Relaxed structures from a DFT study of Ta on Ru's site at the I2 stacking fault on (0001) in Ru (P63/mmc)

They can include metastable forms and reference structures, such as a clean host or a free molecule. Learned potentials proposed many of the starting structures, and made any amorphous part.

A guest at one site (Ru143Ta), relaxed in r2SCAN:
144
Lattice="8.1128 -4.6839 0 0 9.3679 0 -1.3521 -0.7807 25.6536" pbc="T T T"
Ru 6.763 -3.902 2.084
Ru 2.705 -1.561 2.083
Ru 5.411 -1.561 2.083
Ru 1.354 0.782 2.094
Ru 4.058 0.782 2.084
Ru 6.762 0.782 2.085
Ru 0.001 3.123 2.083
Ru 2.706 3.123 2.084
Ru 5.409 3.123 2.083
Ru 1.354 5.466 2.083
Ru 4.058 5.465 2.085
Ru 0.003 7.808 2.084
Ru 4.062 -2.342 4.214
Ru 6.765 -2.339 4.221
Ru 0.004 0.002 4.217
Ru 2.709 0.003 4.217
Ru 5.415 0.002 4.214
Ru 1.357 2.345 4.217
Ru 4.06 2.344 4.222
Ru 6.763 2.342 4.214
Ru 0.003 4.689 4.214
Ru 2.71 4.689 4.214
Ru 5.41 4.686 4.214
Ru 1.357 7.028 4.221
Ru 6.757 -3.897 6.343
Ru 2.702 -1.568 6.344
Ru 4.062 0.786 6.346
Ru -0.006 3.124 6.344
Ru 2.712 3.124 6.346
Ru 0.004 7.801 6.343
Ru 5.412 -1.562 6.359
Ru 1.353 0.781 6.363
Ru 6.762 0.781 6.355
Ru 5.407 3.122 6.359
Ru 1.353 5.468 6.359
Ru 4.057 5.466 6.355
Ru -0.008 -0.004 8.45
Ru 4.06 -2.341 8.464
Ru 6.771 -2.345 8.479
Ru 2.715 -0.004 8.453
Ru 5.411 0.001 8.465
Ru 4.051 2.339 8.477
Ru 6.763 2.344 8.464
Ru 1.354 2.354 8.453
Ru 0.003 4.686 8.464
Ru 2.706 4.686 8.465
Ru 5.411 4.685 8.464
Ru 1.355 7.037 8.479
Ru 6.709 -3.912 10.61
Ru 2.723 -1.601 10.61
Ru 5.398 -1.564 10.601
Ta 1.341 0.774 10.649
Ru 4.09 0.77 10.61
Ru 6.749 0.775 10.606
Ru 5.403 3.119 10.602
Ru -0.025 3.159 10.61
Ru 2.712 3.157 10.61
Ru 1.344 5.456 10.601
Ru 4.046 5.457 10.606
Ru -0.034 7.766 10.61
Ru 5.435 -3.106 12.843
Ru 4.052 -0.769 12.833
Ru 6.769 -0.794 12.841
Ru 5.401 1.578 12.84
Ru 1.36 3.893 12.833
Ru 4.067 3.888 12.84
Ru 6.781 3.915 12.835
Ru 0.027 6.26 12.843
Ru 2.697 6.259 12.841
Ru 1.364 -0.813 12.871
Ru -0.022 1.588 12.871
Ru 2.74 1.582 12.867
Ru 4.052 -2.344 14.974
Ru 6.751 -2.34 14.987
Ru -0.003 -0.002 14.981
Ru 2.704 -0.002 14.982
Ru 5.406 0.001 14.975
Ru 1.351 2.343 14.982
Ru 4.059 2.344 14.986
Ru 6.761 2.34 14.974
Ru -0.004 4.681 14.974
Ru 2.704 4.681 14.975
Ru 5.407 4.685 14.974
Ru 1.349 7.016 14.987
Ru 5.405 -3.123 17.088
Ru 1.351 -0.78 17.092
Ru 4.056 -0.781 17.084
Ru 6.758 -0.778 17.087
Ru 0 1.56 17.092
Ru 2.703 1.56 17.094
Ru 5.41 1.561 17.087
Ru 1.352 3.903 17.084
Ru 4.057 3.905 17.087
Ru 6.76 3.903 17.083
Ru -0.002 6.242 17.088
Ru 2.705 6.242 17.087
Ru 4.052 -2.344 19.225
Ru 6.756 -2.344 19.224
Ru -0.006 -0.003 19.227
Ru 2.701 -0.003 19.226
Ru 5.404 -0.002 19.226
Ru 1.348 2.341 19.226
Ru 4.052 2.34 19.223
Ru 6.757 2.34 19.226
Ru -0.004 4.681 19.225
Ru 2.7 4.681 19.226
Ru 5.405 4.682 19.226
Ru 1.347 7.023 19.224
Ru 5.407 -3.123 21.359
Ru 1.351 -0.782 21.358
Ru 4.055 -0.782 21.356
Ru 6.758 -0.782 21.357
Ru -0.001 1.561 21.358
Ru 2.703 1.561 21.359
Ru 5.406 1.56 21.356
Ru 1.351 3.903 21.356
Ru 4.054 3.902 21.356
Ru 6.759 3.902 21.358
Ru -0.001 6.244 21.359
Ru 2.702 6.244 21.357
Ru 4.054 -2.343 23.484
Ru 6.758 -2.343 23.483
Ru -0.002 -0.001 23.483
Ru 2.702 -0.001 23.483
Ru 5.406 -0.001 23.486
Ru 1.35 2.341 23.483
Ru 4.054 2.341 23.483
Ru 6.759 2.34 23.484
Ru -0.002 4.683 23.484
Ru 2.702 4.682 23.486
Ru 5.406 4.683 23.484
Ru 1.35 7.024 23.483
Ru 2.706 -3.122 25.611
Ru 5.412 -3.121 25.612
Ru -1.348 -0.779 25.609
Ru 1.354 -0.779 25.61
Ru 4.059 -0.779 25.611
Ru 0.002 1.562 25.61
Ru 2.706 1.562 25.612
Ru 5.412 1.563 25.611
Ru -1.35 3.905 25.611
Ru 1.355 3.904 25.611
Ru 4.059 3.905 25.611
Ru 0.003 6.247 25.612

A guest at one site (Ru143Ta), relaxed in r2SCAN:
144
Lattice="8.1128 -4.6839 0 0 9.3679 0 -1.3521 -0.7807 25.6536" pbc="T T T"
Ru 6.762 -3.902 2.086
Ru 2.705 -1.56 2.084
Ru 5.409 -1.559 2.079
Ru 1.354 0.782 2.086
Ru 4.059 0.782 2.079
Ru 6.762 0.78 2.079
Ru 0.002 3.122 2.084
Ru 2.707 3.124 2.079
Ru 5.411 3.124 2.084
Ru 1.354 5.464 2.079
Ru 4.057 5.466 2.079
Ru 0.001 7.807 2.086
Ru 4.06 -2.339 4.217
Ru 6.769 -2.329 4.205
Ru 0.004 0.002 4.231
Ru 2.716 -0.006 4.205
Ru 5.413 0.002 4.215
Ru 4.061 2.345 4.217
Ru 6.754 2.342 4.206
Ru 1.353 2.355 4.205
Ru 0.004 4.686 4.217
Ru 2.709 4.686 4.215
Ru 5.405 4.678 4.206
Ru 1.368 7.026 4.205
Ru 6.748 -3.894 6.333
Ru 1.367 0.789 6.333
Ru 0.002 7.792 6.333
Ru 2.7 -1.559 6.359
Ru 5.407 -1.561 6.354
Ru 4.058 0.783 6.354
Ru 6.762 0.779 6.355
Ru 0 3.118 6.359
Ru 2.707 3.123 6.354
Ru 5.414 3.126 6.359
Ru 1.352 5.463 6.354
Ru 4.056 5.467 6.355
Ru 4.059 -2.34 8.47
Ru 6.76 -2.318 8.475
Ta 0.003 0.002 8.504
Ru 2.728 -0.009 8.475
Ru 5.411 0.001 8.475
Ru 4.058 2.343 8.469
Ru 6.745 2.33 8.475
Ru 1.357 2.367 8.475
Ru 0.003 4.685 8.47
Ru 2.707 4.685 8.475
Ru 5.39 4.676 8.475
Ru 1.373 7.014 8.475
Ru 2.685 -1.563 10.607
Ru 5.393 -1.572 10.609
Ru 4.045 0.786 10.609
Ru 6.761 0.772 10.61
Ru -0.011 3.107 10.607
Ru 2.703 3.11 10.609
Ru 5.407 3.122 10.608
Ru 1.335 5.456 10.609
Ru 4.049 5.469 10.61
Ru 6.715 -3.887 10.654
Ru 1.38 0.797 10.659
Ru -0.009 7.759 10.654
Ru 5.408 -3.112 12.846
Ru 1.355 -0.773 12.843
Ru 4.069 -0.772 12.847
Ru 6.766 -0.775 12.846
Ru 0.008 1.56 12.843
Ru 2.719 1.57 12.843
Ru 5.421 1.563 12.847
Ru 1.366 3.909 12.847
Ru 4.064 3.913 12.847
Ru 6.775 3.912 12.843
Ru 0.009 6.24 12.846
Ru 2.712 6.247 12.846
Ru 4.052 -2.342 14.974
Ru 6.757 -2.343 14.979
Ru -0.002 -0.001 14.977
Ru 2.703 -0.001 14.978
Ru 5.406 -0.001 14.973
Ru 1.35 2.342 14.978
Ru 4.055 2.341 14.973
Ru 6.758 2.34 14.978
Ru -0.002 4.68 14.974
Ru 2.702 4.682 14.973
Ru 5.406 4.683 14.978
Ru 1.349 7.024 14.979
Ru 5.407 -3.123 17.086
Ru 1.352 -0.782 17.087
Ru 4.056 -0.78 17.089
Ru 6.759 -0.781 17.088
Ru -0.001 1.562 17.087
Ru 2.703 1.561 17.085
Ru 5.408 1.561 17.088
Ru 1.352 3.902 17.089
Ru 4.056 3.903 17.088
Ru 6.759 3.902 17.087
Ru -0.001 6.244 17.086
Ru 2.703 6.244 17.088
Ru 4.052 -2.343 19.222
Ru 6.756 -2.346 19.225
Ru -0.005 -0.003 19.223
Ru 2.7 -0.002 19.223
Ru 5.404 -0.003 19.222
Ru 1.349 2.339 19.223
Ru 4.053 2.34 19.224
Ru 6.757 2.34 19.226
Ru -0.003 4.681 19.222
Ru 2.7 4.681 19.222
Ru 5.405 4.682 19.226
Ru 1.347 7.024 19.225
Ru 5.406 -3.122 21.354
Ru 1.351 -0.782 21.355
Ru 4.055 -0.781 21.356
Ru 6.759 -0.782 21.354
Ru -0.002 1.561 21.355
Ru 2.703 1.561 21.354
Ru 5.406 1.56 21.355
Ru 1.351 3.902 21.356
Ru 4.054 3.902 21.355
Ru 6.759 3.903 21.356
Ru -0.001 6.243 21.354
Ru 2.703 6.244 21.354
Ru 4.054 -2.343 23.481
Ru 6.758 -2.344 23.482
Ru -0.004 -0.002 23.481
Ru 2.702 -0.001 23.482
Ru 5.407 -0.001 23.481
Ru 1.35 2.34 23.482
Ru 4.055 2.341 23.482
Ru 6.759 2.342 23.481
Ru -0.002 4.682 23.481
Ru 2.702 4.683 23.481
Ru 5.408 4.682 23.481
Ru 1.349 7.024 23.482
Ru 2.706 -3.121 25.607
Ru 5.412 -3.121 25.608
Ru -1.35 -0.779 25.618
Ru 1.354 -0.78 25.608
Ru 4.059 -0.779 25.609
Ru 0.001 1.563 25.608
Ru 2.707 1.563 25.607
Ru 5.411 1.564 25.608
Ru -1.35 3.904 25.607
Ru 1.355 3.905 25.609
Ru 4.06 3.904 25.608
Ru 0.003 6.247 25.608

A guest at one site (Ru143Ta), relaxed in r2SCAN:
144
Lattice="8.1128 -4.6839 0 0 9.3679 0 -1.3521 -0.7807 25.6536" pbc="T T T"
Ru 6.755 -3.894 2.073
Ru 2.702 -1.57 2.072
Ru 5.41 -1.561 2.082
Ru 1.354 0.782 2.098
Ru 4.065 0.789 2.073
Ru 6.762 0.782 2.08
Ru -0.009 3.125 2.072
Ru 2.716 3.126 2.073
Ru 5.41 3.123 2.081
Ru 1.354 5.466 2.082
Ru 4.058 5.465 2.08
Ru 0.005 7.797 2.073
Ru 4.063 -2.339 4.216
Ru 6.767 -2.34 4.221
Ru -0.014 -0.008 4.189
Ru 2.726 -0.008 4.191
Ru 5.412 0 4.215
Ru 4.059 2.343 4.22
Ru 6.762 2.346 4.215
Ru 1.356 2.365 4.191
Ru 0.006 4.688 4.216
Ru 2.706 4.687 4.215
Ru 5.413 4.683 4.215
Ru 1.357 7.031 4.221
Ru 6.737 -3.893 6.36
Ru 2.709 -1.588 6.361
Ru 5.408 -1.561 6.362
Ta 1.353 0.781 6.365
Ru 4.082 0.791 6.361
Ru 6.762 0.781 6.364
Ru -0.02 3.14 6.361
Ru 2.726 3.139 6.361
Ru 5.41 3.123 6.363
Ru 1.352 5.464 6.362
Ru 4.057 5.465 6.364
Ru -0.003 7.781 6.36
Ru 4.061 -2.34 8.482
Ru 6.767 -2.343 8.478
Ru -0.015 -0.008 8.503
Ru 2.723 -0.008 8.503
Ru 5.411 -0.002 8.482
Ru 4.056 2.342 8.478
Ru 6.761 2.345 8.481
Ru 1.354 2.362 8.503
Ru 0.005 4.687 8.482
Ru 2.704 4.687 8.482
Ru 5.411 4.682 8.481
Ru 1.355 7.032 8.478
Ru 6.741 -3.907 10.629
Ru 2.697 -1.578 10.63
Ru 5.399 -1.566 10.61
Ru 1.343 0.775 10.588
Ru 4.059 0.778 10.63
Ru 6.751 0.775 10.615
Ru -0.018 3.125 10.63
Ru 2.703 3.126 10.63
Ru 5.4 3.117 10.611
Ru 1.343 5.459 10.61
Ru 4.046 5.459 10.615
Ru -0.013 7.791 10.629
Ru 5.419 -3.119 12.843
Ru 1.361 -0.777 12.847
Ru 4.063 -0.774 12.842
Ru 6.773 -0.775 12.842
Ru 0.007 1.567 12.847
Ru 2.715 1.568 12.848
Ru 5.415 1.564 12.841
Ru 1.361 3.906 12.842
Ru 4.062 3.908 12.841
Ru 6.775 3.912 12.842
Ru 0.008 6.253 12.843
Ru 2.715 6.253 12.842
Ru 4.054 -2.343 14.976
Ru 6.758 -2.343 14.974
Ru -0.002 -0.001 14.976
Ru 2.702 -0.001 14.975
Ru 5.407 -0.001 14.976
Ru 1.35 2.34 14.975
Ru 4.055 2.341 14.974
Ru 6.759 2.34 14.975
Ru -0.002 4.682 14.976
Ru 2.703 4.683 14.976
Ru 5.406 4.683 14.975
Ru 1.349 7.024 14.974
Ru 5.407 -3.123 17.086
Ru 1.351 -0.781 17.086
Ru 4.056 -0.781 17.085
Ru 6.759 -0.781 17.085
Ru -0.001 1.561 17.086
Ru 2.703 1.561 17.086
Ru 5.408 1.56 17.085
Ru 1.352 3.903 17.085
Ru 4.056 3.904 17.085
Ru 6.76 3.903 17.085
Ru -0.001 6.245 17.086
Ru 2.704 6.244 17.085
Ru 4.052 -2.344 19.221
Ru 6.756 -2.344 19.221
Ru -0.004 -0.003 19.223
Ru 2.7 -0.002 19.221
Ru 5.404 -0.003 19.222
Ru 1.348 2.339 19.221
Ru 4.053 2.34 19.22
Ru 6.757 2.34 19.221
Ru -0.004 4.681 19.221
Ru 2.7 4.681 19.222
Ru 5.405 4.682 19.221
Ru 1.348 7.023 19.221
Ru 5.407 -3.123 21.353
Ru 1.35 -0.782 21.353
Ru 4.055 -0.782 21.352
Ru 6.759 -0.781 21.352
Ru -0.002 1.56 21.353
Ru 2.703 1.56 21.353
Ru 5.407 1.561 21.352
Ru 1.35 3.902 21.352
Ru 4.055 3.903 21.352
Ru 6.76 3.903 21.352
Ru -0.002 6.244 21.353
Ru 2.703 6.244 21.352
Ru 4.054 -2.343 23.479
Ru 6.757 -2.344 23.478
Ru -0.002 -0.001 23.486
Ru 2.701 0 23.479
Ru 5.406 -0.001 23.48
Ru 1.351 2.34 23.479
Ru 4.054 2.34 23.478
Ru 6.76 2.341 23.479
Ru -0.002 4.683 23.479
Ru 2.702 4.683 23.48
Ru 5.407 4.684 23.479
Ru 1.348 7.024 23.478
Ru 5.411 -3.122 25.608
Ru -1.35 -0.779 25.609
Ru 1.355 -0.78 25.609
Ru 4.06 -0.78 25.604
Ru 6.762 -0.778 25.604
Ru 0.002 1.563 25.609
Ru 2.706 1.562 25.608
Ru 5.41 1.562 25.604
Ru 1.355 3.906 25.604
Ru 4.058 3.904 25.604
Ru 0.002 6.247 25.608
Ru 2.708 6.245 25.604

A guest at one site (Ru143Ta), relaxed in r2SCAN:
144
Lattice="8.1128 -4.6839 0 0 9.3679 0 -1.3521 -0.7807 25.6536" pbc="T T T"
Ru 6.737 -3.893 2.089
Ru 2.71 -1.587 2.089
Ru 5.408 -1.56 2.088
Ta 1.353 0.781 2.093
Ru 4.083 0.791 2.089
Ru 6.762 0.782 2.089
Ru -0.02 3.141 2.089
Ru 2.726 3.14 2.089
Ru 5.411 3.124 2.088
Ru 1.353 5.464 2.088
Ru 4.058 5.465 2.089
Ru -0.003 7.781 2.089
Ru 4.063 -2.339 4.231
Ru 6.768 -2.341 4.224
Ru 5.413 0 4.231
Ru 4.058 2.343 4.225
Ru 6.762 2.346 4.231
Ru 0.006 4.688 4.231
Ru 2.706 4.688 4.231
Ru 5.413 4.683 4.231
Ru 1.357 7.031 4.224
Ru -0.013 -0.008 4.255
Ru 2.725 -0.008 4.253
Ru 1.355 2.364 4.253
Ru 6.755 -3.895 6.378
Ru 2.701 -1.57 6.38
Ru 5.409 -1.561 6.368
Ru 1.353 0.781 6.354
Ru 4.063 0.789 6.379
Ru 6.761 0.781 6.371
Ru -0.01 3.124 6.38
Ru 2.715 3.124 6.379
Ru 5.409 3.123 6.369
Ru 1.353 5.465 6.368
Ru 4.057 5.465 6.371
Ru 0.004 7.797 6.378
Ru 4.06 -2.342 8.484
Ru 6.763 -2.341 8.48
Ru 0.002 0.001 8.479
Ru 2.706 0.002 8.479
Ru 5.412 0 8.484
Ru 1.355 2.343 8.479
Ru 4.058 2.343 8.481
Ru 6.761 2.343 8.484
Ru 0.002 4.687 8.484
Ru 2.706 4.687 8.484
Ru 5.409 4.684 8.484
Ru 1.354 7.028 8.48
Ru 6.752 -3.909 10.614
Ru 2.695 -1.568 10.614
Ru 5.397 -1.565 10.615
Ru 1.341 0.774 10.6
Ru 4.048 0.774 10.614
Ru 6.751 0.775 10.611
Ru -0.01 3.118 10.614
Ru 2.694 3.118 10.614
Ru 5.4 3.118 10.616
Ru 1.344 5.457 10.615
Ru 4.047 5.459 10.611
Ru -0.01 7.802 10.614
Ru 5.42 -3.116 12.842
Ru 1.364 -0.777 12.841
Ru 4.066 -0.777 12.837
Ru 6.771 -0.777 12.839
Ru 0.009 1.57 12.841
Ru 2.715 1.567 12.84
Ru 5.416 1.569 12.839
Ru 1.361 3.91 12.837
Ru 4.066 3.906 12.839
Ru 6.77 3.909 12.838
Ru 0.012 6.252 12.842
Ru 2.713 6.253 12.839
Ru 4.054 -2.343 14.97
Ru 6.759 -2.343 14.969
Ru -0.002 -0.001 14.969
Ru 2.702 -0.001 14.97
Ru 5.406 -0.001 14.97
Ru 1.35 2.34 14.97
Ru 4.054 2.341 14.969
Ru 6.759 2.341 14.969
Ru -0.002 4.682 14.97
Ru 2.702 4.682 14.97
Ru 5.407 4.684 14.969
Ru 1.35 7.025 14.969
Ru 5.408 -3.124 17.08
Ru 1.35 -0.781 17.081
Ru 4.056 -0.781 17.079
Ru 6.759 -0.781 17.079
Ru -0.001 1.56 17.081
Ru 2.703 1.561 17.081
Ru 5.408 1.561 17.079
Ru 1.352 3.903 17.079
Ru 4.056 3.904 17.079
Ru 6.761 3.904 17.079
Ru -0.001 6.246 17.08
Ru 2.703 6.244 17.079
Ru 4.053 -2.344 19.214
Ru 6.755 -2.345 19.216
Ru -0.004 -0.002 19.226
Ru 2.7 -0.001 19.216
Ru 5.405 -0.002 19.216
Ru 1.349 2.339 19.216
Ru 4.052 2.34 19.214
Ru 6.758 2.34 19.216
Ru -0.004 4.682 19.214
Ru 2.701 4.682 19.216
Ru 5.406 4.683 19.216
Ru 1.347 7.023 19.216
Ru 5.407 -3.124 21.35
Ru 4.057 -0.782 21.345
Ru 6.759 -0.78 21.345
Ru 2.703 1.56 21.35
Ru 5.406 1.559 21.345
Ru 1.351 3.904 21.345
Ru 4.053 3.902 21.345
Ru -0.002 6.244 21.35
Ru 2.704 6.243 21.345
Ru 1.352 -0.782 21.35
Ru -0.001 1.561 21.35
Ru 6.759 3.902 21.351
Ru 4.054 -2.344 23.478
Ru 6.747 -2.342 23.466
Ru -0.002 -0.001 23.49
Ru 2.709 0.007 23.467
Ru 5.406 -0.002 23.476
Ru 1.36 2.342 23.467
Ru 4.054 2.34 23.478
Ru 6.763 2.33 23.468
Ru -0.002 4.683 23.478
Ru 2.702 4.683 23.476
Ru 5.4 4.692 23.468
Ru 1.345 7.014 23.466
Ru 2.709 -3.121 25.605
Ru 5.414 -3.122 25.612
Ru 1.37 -0.789 25.584
Ru 4.059 -0.782 25.605
Ru 0.002 1.581 25.584
Ru 2.704 1.561 25.611
Ru 5.409 1.564 25.604
Ru -1.348 3.906 25.605
Ru 1.352 3.906 25.605
Ru 4.058 3.902 25.604
Ru 6.747 3.895 25.582
Ru 0.003 6.25 25.612

A guest at one site (Ru143Ta), relaxed in r2SCAN:
144
Lattice="8.1128 -4.6839 0 0 9.3679 0 -1.3521 -0.7807 25.6536" pbc="T T T"
Ru 6.745 -3.892 2.12
Ru 2.703 -1.56 2.091
Ru 5.407 -1.562 2.097
Ru 1.371 0.791 2.121
Ru 4.058 0.784 2.097
Ru 6.764 0.78 2.097
Ru 0.001 3.121 2.091
Ru 2.708 3.122 2.097
Ru 5.411 3.124 2.091
Ru 1.351 5.464 2.097
Ru 4.058 5.468 2.097
Ru 0.002 7.787 2.12
Ru 4.06 -2.339 4.229
Ru 6.769 -2.329 4.241
Ru 0.003 0.002 4.214
Ru 2.715 -0.007 4.24
Ru 5.413 0.002 4.232
Ru 4.061 2.345 4.23
Ru 6.753 2.342 4.24
Ru 1.352 2.355 4.24
Ru 0.004 4.686 4.229
Ru 2.708 4.686 4.232
Ru 5.405 4.677 4.24
Ru 1.368 7.027 4.241
Ru 6.761 -3.903 6.367
Ru 2.704 -1.56 6.368
Ru 5.408 -1.559 6.371
Ru 1.353 0.781 6.367
Ru 4.059 0.781 6.371
Ru 6.761 0.779 6.371
Ru 0.001 3.122 6.368
Ru 2.706 3.124 6.371
Ru 5.41 3.123 6.368
Ru 1.354 5.463 6.371
Ru 4.055 5.465 6.371
Ru 0.001 7.806 6.367
Ru 4.058 -2.341 8.48
Ru 6.764 -2.34 8.48
Ru 0.002 0.001 8.473
Ru 2.706 0 8.48
Ru 5.41 0.001 8.479
Ru 1.353 2.344 8.48
Ru 4.059 2.344 8.48
Ru 6.762 2.344 8.479
Ru 0.002 4.685 8.48
Ru 2.706 4.685 8.479
Ru 5.411 4.684 8.479
Ru 1.356 7.028 8.48
Ru 6.75 -3.907 10.61
Ru 2.693 -1.567 10.61
Ru 5.399 -1.567 10.61
Ru 1.343 0.775 10.611
Ru 4.047 0.776 10.61
Ru 6.752 0.776 10.611
Ru -0.01 3.116 10.61
Ru 2.696 3.117 10.61
Ru 5.4 3.118 10.611
Ru 1.342 5.459 10.61
Ru 4.048 5.46 10.611
Ru -0.009 7.799 10.61
Ru 5.418 -3.115 12.836
Ru 1.362 -0.776 12.835
Ru 4.067 -0.775 12.837
Ru 6.77 -0.774 12.837
Ru 0.009 1.567 12.835
Ru 2.713 1.566 12.835
Ru 5.418 1.566 12.836
Ru 1.363 3.909 12.837
Ru 4.065 3.909 12.836
Ru 6.772 3.91 12.839
Ru 0.011 6.25 12.836
Ru 2.715 6.25 12.837
Ru 4.054 -2.343 14.967
Ru 6.759 -2.343 14.968
Ru -0.003 -0.002 14.968
Ru 2.702 -0.001 14.967
Ru 5.407 -0.001 14.967
Ru 1.35 2.34 14.967
Ru 4.055 2.341 14.967
Ru 6.759 2.342 14.967
Ru -0.002 4.683 14.967
Ru 2.703 4.683 14.967
Ru 5.408 4.682 14.967
Ru 1.35 7.025 14.968
Ru 5.408 -3.123 17.076
Ru 1.351 -0.782 17.077
Ru 4.056 -0.781 17.077
Ru 6.76 -0.782 17.076
Ru -0.002 1.561 17.077
Ru 2.704 1.561 17.076
Ru 5.407 1.562 17.077
Ru 1.352 3.903 17.077
Ru 4.056 3.902 17.077
Ru 6.76 3.903 17.086
Ru 0 6.245 17.076
Ru 2.703 6.245 17.076
Ru 4.051 -2.343 19.211
Ru 6.757 -2.345 19.216
Ru -0.003 -0.002 19.218
Ru 2.702 -0.002 19.211
Ru 5.404 -0.004 19.212
Ru 1.349 2.341 19.211
Ru 4.053 2.34 19.216
Ru 6.757 2.339 19.217
Ru -0.003 4.68 19.211
Ru 2.699 4.682 19.212
Ru 5.404 4.682 19.217
Ru 1.347 7.024 19.216
Ru 5.41 -3.113 21.338
Ru 1.359 -0.79 21.338
Ru 4.055 -0.781 21.346
Ru 6.759 -0.782 21.349
Ru -0.005 1.572 21.338
Ru 2.703 1.56 21.349
Ru 5.396 1.558 21.339
Ru 1.351 3.902 21.346
Ru 4.047 3.895 21.339
Ru 0.009 6.242 21.338
Ru 2.703 6.245 21.349
Ru 6.759 3.902 21.363
Ru 4.052 -2.344 23.477
Ru 6.758 -2.347 23.483
Ru 0.013 0.008 23.451
Ru 2.702 0.001 23.477
Ru 5.408 -0.003 23.477
Ru 1.352 2.339 23.477
Ru 4.056 2.342 23.482
Ru 6.759 2.322 23.454
Ru -0.004 4.681 23.477
Ru 2.701 4.685 23.477
Ru 5.39 4.693 23.454
Ru 1.347 7.026 23.483
Ru 2.708 -3.122 25.613
Ru 5.407 -3.095 25.614
Ta -1.35 -0.779 25.618
Ru 1.379 -0.789 25.614
Ru 4.058 -0.779 25.613
Ru 5.39 1.546 25.613
Ru 0.006 1.589 25.614
Ru 2.705 1.562 25.613
Ru -1.35 3.906 25.613
Ru 1.354 3.904 25.613
Ru 4.034 3.895 25.613
Ru 0.023 6.23 25.614
